Relaxed structures from a DFT study of these cases:
- an O vacancy near the interface of amorphous Al2O3 on amorphous InGa3Zn2O8
- an O vacancy with added H near the interface of amorphous Al2O3 on amorphous InGa3Zn2O8

They can include metastable forms and reference structures, such as a clean host or a free molecule. Learned potentials proposed many of the starting structures, and made any amorphous part.

A periodic cell (Al52Ga30HIn10O157Zn20, charge -4, net moment 1 μB), relaxed in r2SCAN:
270
Lattice="11 0 0 0 11 0 0 0 25.3497" pbc="T T T"
Ga 8.351 3.936 0.209
O 7.877 9.413 0.173
O 0.295 9.922 0.237
In 2.494 3.918 0.453
O 5.57 7.201 0.629
Zn 7.618 0.39 0.734
Zn 3.61 0.675 0.681
Ga 9.583 9.111 0.908
Ga 5.529 5.251 0.958
Ga 3.437 7.371 0.98
O 3.672 5.496 1.121
O 8.936 5.498 1.097
O 5.78 3.219 1.184
O 1.514 7.745 1.163
In 10.989 6.194 1.262
O 8.967 2.836 1.571
O 3.002 2.281 1.655
Zn 10.907 2.856 1.696
O 3.294 10.067 1.673
O 0.359 0.975 1.756
Zn 1.424 9.732 1.896
O 6.259 0.367 2.14
O 8.993 10.586 2.088
O 0.841 4.436 2.267
O 9.853 7.816 2.294
Ga 6.023 2.111 2.604
Zn 8.282 6.4 2.736
O 5.989 5.533 2.781
O 3.931 7.811 2.764
O 7.233 8.022 2.99
Ga 10.272 0.379 3.19
Zn 8.747 3.646 3.293
Ga 2.817 2.003 3.443
Ga 5.622 7.306 3.36
Ga 3.84 9.836 3.414
In 7.282 10.031 3.453
O 0.377 9.827 3.595
O 0.919 6.699 3.785
O 4.635 2.536 3.851
O 7.279 2.471 3.903
Zn 4.768 4.579 3.905
Ga 10.689 8.066 3.942
O 2.849 0.316 4.081
Ga 1.266 4.786 4.05
O 9.988 1.936 4.232
O 8.71 5.258 4.271
Zn 2.753 7.132 4.286
O 5.41 9.728 4.356
O 1.755 2.942 4.562
O 3.09 5.229 4.65
O 8.727 10.709 4.858
O 2.954 8.89 5.02
Zn 1.61 10.329 5.138
Ga 8.288 1.538 5.192
O 5.201 7.21 5.174
Ga 5.452 2.434 5.571
O 5.875 4.247 5.607
O 10.021 7.984 5.62
O 0.498 4.708 5.785
Zn 10.665 2.923 5.882
O 6.62 1.09 6.026
Ga 4.628 8.84 5.967
In 7.8 5.001 6.183
Zn 4.791 5.844 6.41
O 8.71 2.878 6.488
In 2.414 3.864 6.544
Zn 10.745 6.329 6.576
O 4.007 2.409 6.729
In 9.125 9.575 6.667
O 0.57 10.262 6.712
O 4.535 10.437 6.971
O 7.074 9.135 7.145
O 0.921 2.475 7.431
Ga 6.326 10.801 7.374
O 9.181 5.758 7.479
O 1.311 7.034 7.507
O 6.318 5.99 7.642
O 3.632 5.093 7.743
Zn 1.475 0.611 7.752
O 4.216 8.028 7.758
Ga 0.851 8.734 7.823
O 8.8 0.235 8.037
Ga 4.415 1.898 8.448
In 8.03 2.208 8.498
O 10.1 8.89 8.528
O 6.112 1.169 8.657
Zn 2.897 6.704 8.712
Ga 3.859 9.774 8.653
In 6.192 7.815 8.751
O 3.123 0.7 8.885
Ga 5.457 4.819 8.946
O 2.053 9.441 8.972
O 7.132 3.997 9.139
Ga 0.376 2.713 9.234
Zn 8.817 5.064 9.21
O 9.652 3.203 9.537
O 4.49 3.292 9.639
O 5.495 9.694 9.587
O 0.244 0.822 9.664
Ga 9.58 10.854 9.747
O 1.637 3.941 9.829
Ga 9.483 7.886 9.948
O 4.849 6.294 9.955
O 7.747 7.339 10.035
Zn 1.885 0.004 10.373
O 10.024 6.192 10.399
O 8.216 0.948 10.538
Zn 6.29 0.229 10.558
O 2.155 6.914 10.647
Ga 3.111 3.332 10.842
In 0.766 5.402 11.146
O 9.751 9.414 11.057
O 3.015 9.837 11.37
O 2.423 1.759 11.52
Zn 7.932 6.135 11.635
In 9.113 2.507 11.684
Ga 4.456 6.292 11.762
O 5.316 1.154 11.926
Ga 2.248 8.299 11.897
O 10.948 3.531 12
O 3.584 4.617 12.103
O 8.157 4.342 12.209
O 6.145 6.595 12.439
Zn 3.728 0.26 12.477
O 10.357 1.025 12.838
Ga 1.101 1.574 12.831
Ga 9.827 8.992 12.879
O 3.58 7.473 12.961
O 0.693 8.336 13.019
O 8.691 7.49 13.085
O 0.705 5.636 13.295
Ga 6.87 7.892 13.514
O 2.056 0.143 13.553
Ga 6.183 1.549 13.589
O 6.897 9.664 13.573
O 8.188 2.135 13.701
Al 0.045 4.079 13.684
Zn 4.208 4.048 13.821
O 5.994 3.414 13.883
Al 7.765 3.969 13.893
O 1.268 2.882 14.11
Al 0.769 7.063 14.264
O 9.76 9.969 14.444
Ga 9.489 0.935 14.578
O 9.575 4.213 14.66
Al 3.803 7.51 14.78
O 7.427 5.496 14.889
O 4.219 5.687 15.03
Al 6.663 10.675 14.969
O 5.786 7.569 15.092
O 3.412 9.313 15.085
Al 2.065 10.509 15.158
O 2.152 6.841 15.276
O 10.446 7.248 15.378
O 3.245 3.474 15.605
Al 8.873 6.396 15.591
Al 5.846 5.82 15.742
H 5.457 1.663 15.821
O 8.109 0.308 15.883
O 10.558 1.951 15.918
Al 1.474 2.553 15.877
Al 2.566 5.178 15.893
Al 10.016 8.957 15.943
O 8.346 8.133 16.038
O 2.317 0.989 16.099
O 0.743 9.672 16.053
O 0.871 4.33 16.196
O 5.844 9.834 16.322
Al 9.855 3.609 16.411
Al 4.704 2.878 16.458
O 5.746 4.272 16.729
Al 6.685 8.254 16.684
Al 4.179 9.426 16.69
O 8.104 2.899 16.898
O 9.031 5.224 16.968
O 4.162 7.721 17.052
O 6.729 6.458 17.238
Al 7.949 1.214 17.398
Al 7.379 4.463 17.384
O 2.715 5.374 17.644
O 3.012 10.232 17.651
O 1.562 2.556 17.841
Al 1.246 9.639 17.772
O 4.202 2.159 17.948
Al 2.71 1.054 17.991
O 10.277 9.126 18.107
O 10.32 3.489 18.237
Al 1.235 4.392 18.203
Al 2.994 7.041 18.167
O 1.503 7.978 18.247
O 6.524 0.661 18.32
O 9.382 0.835 18.443
O 6.956 8.656 18.413
Al 10.949 1.836 18.54
O 0.965 0.221 18.58
O 0.178 5.772 18.572
Al 7.335 6.942 18.911
Al 9.529 5.095 18.964
Al 10.832 7.466 18.953
O 7.61 4.782 19.109
O 9.066 6.915 19.13
Al 5.157 1.579 19.319
Al 9.531 10.279 19.32
Al 6.455 10.137 19.386
O 4.833 9.37 19.681
O 3.406 0.852 19.789
O 3.567 6.851 19.812
O 1.927 4.293 20.028
O 6.073 6.49 20.077
O 6.05 2.944 20.157
O 8.046 10.112 20.224
O 0.516 1.91 20.261
Al 1.085 0.173 20.46
Al 6.255 4.736 20.495
O 2.112 9.686 20.547
O 5.843 0.504 20.654
O 9.875 4.724 20.682
O 0.262 7.495 20.677
Al 5.021 7.847 20.669
Al 3.785 10.35 20.741
Al 3.014 5.502 20.78
O 10.514 10.37 20.758
Al 1.377 3.071 21.204
O 4.444 4.617 21.344
Al 6.675 1.863 21.491
Al 0.136 5.833 21.537
Al 1.789 8.148 21.53
O 6.361 8.601 21.634
O 1.909 6.279 21.919
O 3.681 8.335 21.873
Al 7.705 9.61 21.892
O 8.347 2.379 21.964
O 7.268 4.917 22.017
Al 8.949 4.253 22.144
O 2.761 2.489 22.222
O 1.134 0.394 22.252
O 0.517 4.019 22.389
O 3.999 10.953 22.491
Al 4.204 3.434 22.645
Al 10.719 10.202 22.576
O 9.193 9.078 22.701
O 5.7 2.5 22.834
O 9.857 6.061 22.758
O 7.207 0.133 22.855
Al 2.579 0.874 23.038
O 0.895 8.839 23.019
O 5.068 6.448 23.28
Al 6.632 5.811 23.422
Al 8.541 1.398 23.46
Al 9.318 7.499 23.547
Al 4.292 7.967 23.472
Al 5.471 10.85 23.522
O 10.041 0.505 23.838
O 9.321 3.786 23.916
O 7.641 7.146 24.025
Al 0.088 3.988 24.068
O 5.459 9.189 24.139
O 4.084 3.533 24.4
O 2.952 8.037 24.601
O 2.162 0.601 24.686
O 7.575 1.959 24.841
Al 5.745 2.645 24.756
O 6.666 4.61 24.785
Al 1.124 8.405 24.772
O 5.152 0.919 24.872
O 0.961 5.199 24.973
O 10.342 7.728 24.969
O 0.533 2.607 25.068
Al 6.657 8.242 25.065
Al 0.456 0.771 25.236

A periodic cell (Al52Ga30HIn10O157Zn20, charge -3), relaxed in r2SCAN:
270
Lattice="11 0 0 0 11 0 0 0 25.3497" pbc="T T T"
Ga 8.357 3.941 0.216
O 7.871 9.402 0.184
O 0.288 9.918 0.247
In 2.49 3.912 0.447
Zn 7.6 0.371 0.726
Zn 3.601 0.678 0.676
O 5.576 7.196 0.655
Ga 9.581 9.106 0.91
Ga 5.524 5.245 0.957
Ga 3.434 7.362 0.981
O 3.668 5.487 1.127
O 8.948 5.496 1.118
O 5.772 3.212 1.188
O 1.512 7.744 1.17
In 10.992 6.199 1.268
O 8.967 2.842 1.578
O 2.989 2.283 1.658
Zn 10.907 2.852 1.7
O 3.29 10.075 1.676
O 0.347 0.973 1.754
Zn 1.424 9.738 1.894
O 8.985 10.578 2.092
O 6.263 0.365 2.151
O 0.824 4.438 2.274
O 9.854 7.817 2.301
Ga 6.029 2.11 2.607
Zn 8.287 6.408 2.747
O 5.991 5.527 2.78
O 3.926 7.811 2.76
O 7.234 8.02 3.005
Ga 10.264 0.376 3.189
Zn 8.742 3.653 3.294
Ga 5.618 7.301 3.348
Ga 2.82 2.004 3.446
Ga 3.837 9.835 3.412
In 7.281 10.029 3.459
O 0.376 9.83 3.592
O 4.638 2.536 3.849
O 0.917 6.696 3.781
O 7.282 2.473 3.904
Zn 4.772 4.58 3.91
Ga 10.696 8.069 3.946
O 2.852 0.318 4.08
Ga 1.262 4.784 4.052
O 9.991 1.933 4.231
O 8.714 5.26 4.274
Zn 2.755 7.127 4.284
O 5.407 9.724 4.352
O 1.752 2.939 4.562
O 3.088 5.224 4.639
O 8.728 10.708 4.852
O 2.946 8.889 5.012
Zn 1.61 10.336 5.136
Ga 8.293 1.539 5.191
O 5.189 7.204 5.163
Ga 5.456 2.434 5.569
O 5.879 4.247 5.607
O 10.029 7.988 5.623
O 0.499 4.705 5.787
Zn 10.672 2.915 5.886
O 6.622 1.085 6.017
Ga 4.617 8.832 5.961
In 7.804 4.998 6.188
Zn 4.795 5.845 6.412
O 8.714 2.876 6.49
In 2.417 3.864 6.543
Zn 10.747 6.328 6.579
O 4.011 2.408 6.726
In 9.134 9.583 6.669
O 0.572 10.267 6.709
O 4.528 10.433 6.963
O 7.086 9.143 7.152
O 0.927 2.474 7.443
Ga 6.316 10.798 7.361
O 9.185 5.756 7.482
O 1.317 7.033 7.503
O 6.32 5.99 7.645
Zn 1.488 0.609 7.747
O 3.635 5.09 7.743
O 4.216 8.025 7.756
Ga 0.857 8.733 7.815
O 8.835 0.244 8.041
Ga 4.423 1.901 8.445
In 8.035 2.205 8.496
O 10.108 8.891 8.526
O 6.119 1.166 8.649
Ga 3.859 9.771 8.649
Zn 2.897 6.698 8.714
In 6.194 7.817 8.749
O 3.13 0.704 8.883
Ga 5.459 4.819 8.947
O 2.052 9.452 8.964
O 7.134 3.993 9.136
Ga 0.379 2.714 9.241
Zn 8.815 5.065 9.212
O 9.656 3.201 9.541
O 4.492 3.291 9.639
O 5.495 9.695 9.582
O 0.253 0.829 9.682
Ga 9.594 10.861 9.749
O 1.637 3.942 9.837
Ga 9.486 7.888 9.939
O 4.842 6.292 9.957
O 7.753 7.34 10.026
Zn 1.901 0.011 10.373
O 10.031 6.196 10.389
O 8.224 0.95 10.534
Zn 6.29 0.233 10.552
O 2.13 6.914 10.639
Ga 3.116 3.329 10.844
O 9.762 9.424 11.042
In 0.759 5.399 11.153
O 3.011 9.829 11.368
O 2.423 1.758 11.514
Zn 7.938 6.145 11.638
In 9.117 2.511 11.684
Ga 4.467 6.285 11.768
O 5.31 1.15 11.916
Ga 2.247 8.29 11.895
O 10.952 3.534 11.998
O 3.583 4.614 12.102
O 8.166 4.347 12.197
O 6.151 6.601 12.435
Zn 3.735 0.244 12.483
O 10.361 1.03 12.825
Ga 1.107 1.573 12.832
Ga 9.831 9.006 12.868
O 3.578 7.466 12.953
O 8.687 7.521 13.045
O 0.687 8.333 13.006
O 0.693 5.638 13.29
O 2.056 0.138 13.544
Ga 6.87 7.907 13.508
Ga 6.178 1.56 13.58
O 6.884 9.681 13.563
O 8.179 2.127 13.676
Al 0.048 4.075 13.689
Zn 4.209 4.053 13.827
O 6 3.427 13.865
Al 7.774 3.977 13.885
O 1.28 2.883 14.102
Al 0.757 7.064 14.262
O 9.761 9.979 14.431
Ga 9.486 0.94 14.57
O 9.57 4.179 14.65
Al 3.8 7.511 14.778
O 7.439 5.512 14.876
O 4.221 5.693 15.026
Al 6.654 10.684 14.966
O 5.787 7.577 15.085
O 3.408 9.313 15.076
Al 2.064 10.511 15.154
O 2.147 6.839 15.265
O 10.43 7.255 15.37
O 3.252 3.477 15.599
Al 8.854 6.419 15.625
Al 5.854 5.827 15.732
H 5.482 1.679 15.826
O 8.105 0.314 15.872
O 10.559 1.944 15.905
Al 1.476 2.551 15.873
Al 2.564 5.179 15.89
Al 10.012 8.971 15.938
O 8.339 8.158 16.035
O 0.74 9.676 16.047
O 2.322 0.991 16.091
O 0.869 4.328 16.181
O 5.835 9.843 16.318
Al 9.854 3.602 16.406
Al 4.709 2.885 16.46
O 5.752 4.281 16.719
Al 6.677 8.265 16.682
Al 4.172 9.428 16.684
O 8.106 2.896 16.895
O 9.032 5.219 16.965
O 4.16 7.722 17.044
O 6.742 6.466 17.226
Al 7.948 1.212 17.396
Al 7.381 4.457 17.386
O 2.711 5.374 17.639
O 3.009 10.233 17.648
O 1.56 2.556 17.835
Al 1.241 9.64 17.769
O 4.203 2.163 17.946
Al 2.711 1.056 17.989
O 10.276 9.128 18.103
O 10.321 3.486 18.233
Al 1.235 4.389 18.204
Al 2.993 7.041 18.163
O 1.502 7.979 18.243
O 6.524 0.664 18.321
O 9.38 0.831 18.442
O 6.95 8.661 18.411
Al 10.949 1.833 18.543
O 0.965 0.221 18.582
O 0.178 5.77 18.573
Al 7.335 6.947 18.907
Al 9.529 5.094 18.963
Al 10.833 7.466 18.951
O 7.609 4.784 19.108
O 9.067 6.916 19.122
Al 5.157 1.585 19.319
Al 9.527 10.275 19.321
Al 6.454 10.143 19.385
O 4.836 9.374 19.691
O 3.41 0.859 19.787
O 3.567 6.849 19.808
O 1.928 4.289 20.029
O 6.075 6.494 20.077
O 6.047 2.951 20.161
O 8.041 10.103 20.229
O 0.516 1.909 20.262
Al 1.08 0.17 20.462
Al 6.256 4.742 20.497
O 2.117 9.69 20.557
O 5.845 0.511 20.66
O 9.872 4.726 20.683
O 0.262 7.497 20.676
Al 5.018 7.848 20.669
Al 3.788 10.362 20.739
Al 3.013 5.502 20.778
O 10.51 10.365 20.759
Al 1.377 3.07 21.205
O 4.444 4.626 21.356
Al 6.671 1.873 21.493
Al 0.134 5.835 21.532
Al 1.791 8.145 21.531
O 6.353 8.59 21.656
O 1.904 6.273 21.919
O 3.678 8.312 21.88
Al 7.7 9.6 21.896
O 8.345 2.377 21.978
O 7.269 4.915 22.024
Al 8.953 4.251 22.149
O 2.761 2.488 22.229
O 1.125 0.394 22.257
O 0.51 4.011 22.392
O 3.996 10.948 22.495
Al 10.717 10.196 22.576
Al 4.203 3.437 22.651
O 9.191 9.075 22.709
O 5.7 2.504 22.844
O 9.864 6.059 22.764
O 7.205 0.119 22.869
Al 2.575 0.87 23.037
O 0.893 8.835 23.025
O 5.067 6.433 23.329
Al 6.637 5.804 23.431
Al 8.531 1.382 23.464
Al 9.32 7.495 23.55
Al 4.29 7.956 23.477
Al 5.467 10.837 23.525
O 10.038 0.502 23.852
O 9.32 3.796 23.93
O 7.646 7.137 24.037
Al 0.087 3.993 24.07
O 5.451 9.181 24.154
O 4.081 3.526 24.41
O 2.95 8.031 24.61
O 2.155 0.597 24.687
Al 5.745 2.634 24.76
O 6.675 4.609 24.804
Al 1.123 8.403 24.775
O 5.154 0.908 24.881
O 7.576 1.947 24.852
O 0.962 5.199 24.984
O 10.339 7.723 24.979
O 0.542 2.614 25.076
Al 6.652 8.23 25.068
Al 0.448 0.771 25.232

A periodic cell (Al52Ga30HIn10O157Zn20, charge +2, net moment 1 μB), relaxed in r2SCAN:
270
Lattice="11 0 0 0 11 0 0 0 25.3497" pbc="T T T"
Ga 8.373 3.92 0.223
O 7.87 9.402 0.209
O 0.283 9.916 0.274
In 2.514 3.907 0.44
Zn 7.538 0.349 0.731
Zn 3.621 0.677 0.677
O 5.598 7.185 0.673
Ga 9.583 9.112 0.924
Ga 5.538 5.226 0.97
Ga 3.449 7.342 0.99
O 5.786 3.2 1.206
O 3.683 5.471 1.154
O 8.957 5.475 1.154
O 1.525 7.736 1.192
In 10.996 6.202 1.263
O 8.994 2.833 1.597
O 0.371 1 1.748
O 2.993 2.283 1.663
Zn 10.926 2.878 1.664
O 3.302 10.093 1.707
Zn 1.448 9.706 1.886
O 8.962 10.569 2.146
O 6.247 0.358 2.21
O 0.813 4.447 2.297
O 9.847 7.816 2.317
Ga 6.011 2.113 2.633
Zn 8.293 6.428 2.743
O 5.99 5.499 2.807
O 3.935 7.809 2.77
Ga 10.283 0.406 3.126
O 7.231 8.009 3.071
Zn 8.688 3.715 3.243
Ga 5.615 7.27 3.348
Ga 2.79 2.002 3.438
Ga 3.863 9.85 3.425
In 7.271 10.012 3.489
O 0.352 9.84 3.563
O 0.87 6.682 3.831
O 7.277 2.512 3.905
O 4.605 2.554 3.867
Zn 4.737 4.592 3.922
Ga 10.679 8.084 3.957
O 2.889 0.335 4.122
Ga 1.219 4.772 4.069
Zn 2.725 7.105 4.237
O 9.979 1.846 4.276
O 8.691 5.27 4.299
O 5.397 9.736 4.432
O 1.724 2.912 4.59
O 3.048 5.204 4.677
O 2.901 8.865 4.984
Zn 1.577 10.323 5.042
O 8.587 10.694 4.996
Ga 8.248 1.547 5.163
O 5.169 7.169 5.166
Ga 5.324 2.44 5.601
O 5.803 4.224 5.683
O 10.115 8.09 5.682
O 0.447 4.654 5.806
Zn 10.669 2.845 5.87
Ga 4.533 8.777 5.941
O 6.552 1.163 6.051
In 7.759 4.956 6.17
O 8.697 2.845 6.496
In 2.369 3.898 6.538
Zn 4.75 5.867 6.459
Zn 10.698 6.309 6.554
O 0.701 10.355 6.709
O 3.869 2.297 6.775
In 9.121 9.638 6.763
O 4.399 10.393 6.986
Ga 6.186 10.795 7.231
O 7.087 9.22 7.258
Zn 1.876 0.707 7.409
O 1.349 6.977 7.369
O 0.912 2.409 7.483
O 9.136 5.739 7.462
Ga 0.87 8.693 7.607
O 6.313 5.96 7.68
O 4.225 7.95 7.722
O 3.607 5.036 7.777
O 9.044 0.304 8.222
In 7.999 2.17 8.449
O 10.175 8.777 8.426
Ga 4.393 1.824 8.492
O 6.088 1.063 8.655
Zn 2.805 6.655 8.705
In 6.181 7.798 8.746
Ga 3.827 9.653 8.669
Ga 5.45 4.791 8.946
O 2.042 9.261 8.885
O 3.065 0.657 8.978
O 7.119 3.937 9.165
Zn 8.788 5.024 9.176
Ga 0.344 2.618 9.253
O 4.52 3.235 9.641
O 9.622 3.153 9.574
O 5.363 9.559 9.689
O 1.541 3.908 9.865
Ga 9.513 7.921 9.874
O 4.783 6.224 9.974
Ga 9.549 10.984 9.983
O 7.744 7.559 10.058
Zn 1.621 10.7 10.121
O 0.206 0.982 10.302
O 9.887 6.193 10.432
Zn 6.228 0.102 10.479
O 1.942 6.812 10.625
O 8.085 0.931 10.705
Ga 3.099 3.43 10.743
O 9.889 9.455 11.038
In 0.579 5.316 11.189
O 2.756 9.751 11.302
Zn 7.921 6.345 11.639
In 8.954 2.608 11.672
Ga 4.445 6.255 11.784
O 2.613 2.031 11.864
Ga 2.076 8.186 11.855
O 5.248 0.71 12.047
O 10.926 3.419 12.129
O 3.638 4.571 12.127
O 8.209 4.518 12.193
Zn 3.43 0.2 12.313
O 6.101 6.819 12.368
Ga 0.838 1.592 12.587
O 3.489 7.469 12.863
Ga 9.857 9.108 12.895
O 10.033 1.147 13.046
O 8.482 7.874 13.018
O 0.574 8.294 13.079
O 0.513 5.623 13.332
O 1.704 0.085 13.409
Ga 6.697 8.209 13.393
Ga 6.299 0.995 13.473
Zn 3.159 3.323 13.505
O 7.438 2.401 13.573
O 6.836 10.147 13.809
Al 0.122 4.025 13.902
Al 7.986 4.088 13.862
O 1.322 2.714 14.057
Al 0.587 7.033 14.347
Al 3.719 7.528 14.635
O 9.677 9.957 14.594
O 9.541 3.782 14.65
O 7.505 5.591 14.707
Ga 9.739 0.871 14.842
O 5.068 1.615 14.868
H 4.284 1.047 15.012
O 4.175 5.787 15.019
O 5.744 7.673 14.959
O 3.41 9.35 15.005
Al 2.012 10.521 15.019
O 2.072 6.91 15.237
O 3.226 3.514 15.504
Al 5.864 5.831 15.462
O 10.238 7.3 15.474
Al 7.404 10.022 15.476
O 0.823 4.342 15.821
Al 2.571 5.241 15.805
O 2.47 0.992 15.931
Al 1.544 2.543 15.868
Al 8.585 6.611 15.856
O 8.228 0.48 15.965
O 0.79 9.719 16.044
O 10.725 1.893 16.101
O 8.129 8.462 16.084
Al 10.111 8.993 16.12
Al 4.744 2.882 16.177
O 5.92 4.168 16.31
O 5.905 9.836 16.418
Al 9.9 3.606 16.452
Al 4.202 9.519 16.59
O 9.049 5.206 16.887
Al 6.281 8.128 16.931
O 8.181 2.902 17.036
O 6.844 6.401 17.006
O 4.368 7.824 17.137
Al 7.39 4.461 17.337
Al 8.04 1.255 17.571
O 4.471 2.041 17.649
O 2.724 5.4 17.558
O 3.087 10.29 17.6
O 1.73 2.634 17.749
Al 1.373 9.699 17.758
Al 2.856 1.095 17.93
O 10.308 9.149 18.044
O 10.476 3.529 18.208
Al 3.077 7.061 18.15
O 1.591 8.023 18.187
O 6.636 0.584 18.362
Al 1.37 4.409 18.354
O 1.07 0.271 18.535
O 9.497 0.852 18.493
Al 0.061 1.839 18.486
O 0.269 5.787 18.517
O 6.907 8.493 18.542
Al 9.618 5.112 18.934
Al 10.939 7.476 18.931
O 7.611 4.89 19.045
O 9.16 6.928 19.03
Al 7.419 6.854 19.066
Al 5.292 1.577 19.222
Al 9.595 10.284 19.339
Al 6.478 10.036 19.514
O 3.553 0.995 19.65
O 4.793 9.388 19.651
O 3.596 6.82 19.786
O 6.134 2.933 20.118
O 2.005 4.299 20.067
O 6.068 6.459 20.136
O 0.616 1.941 20.203
O 8.118 10.125 20.222
Al 1.114 0.201 20.471
Al 6.23 4.712 20.572
O 9.902 4.767 20.65
O 0.344 7.53 20.644
Al 5.011 7.873 20.65
O 2.226 9.794 20.562
O 5.832 0.488 20.651
O 10.593 10.335 20.746
Al 3.901 10.524 20.688
Al 3.065 5.532 20.849
Al 1.411 3.069 21.243
O 4.478 4.593 21.375
Al 6.708 1.835 21.51
Al 0.167 5.87 21.55
Al 1.854 8.204 21.544
O 6.4 8.702 21.483
O 1.922 6.289 21.945
O 3.705 8.254 21.888
Al 7.762 9.638 21.905
O 8.386 2.379 21.969
O 7.309 4.902 22.032
Al 9.002 4.249 22.14
O 2.783 2.485 22.249
O 1.12 0.455 22.257
O 0.495 4.017 22.38
O 4.022 10.976 22.484
Al 10.752 10.218 22.593
Al 4.231 3.409 22.677
O 9.231 9.088 22.716
O 7.228 0.152 22.845
O 5.732 2.489 22.844
O 9.879 6.074 22.75
O 0.938 8.87 23.031
Al 2.586 0.861 23.054
O 5.108 6.417 23.328
Al 8.576 1.421 23.483
Al 6.675 5.783 23.451
Al 4.299 7.921 23.492
Al 5.487 10.834 23.523
Al 9.341 7.502 23.558
O 10.064 0.509 23.867
O 9.343 3.786 23.938
O 7.666 7.144 24.027
Al 0.109 3.992 24.074
O 5.492 9.156 24.099
O 4.113 3.502 24.43
O 2.968 8.022 24.632
O 2.174 0.557 24.698
Al 5.775 2.62 24.777
O 6.7 4.598 24.827
Al 1.14 8.405 24.784
O 5.202 0.88 24.907
O 7.6 1.947 24.875
O 0.979 5.196 24.996
O 10.358 7.721 24.989
O 0.589 2.613 25.066
Al 6.664 8.219 25.067
Al 0.468 0.768 25.232
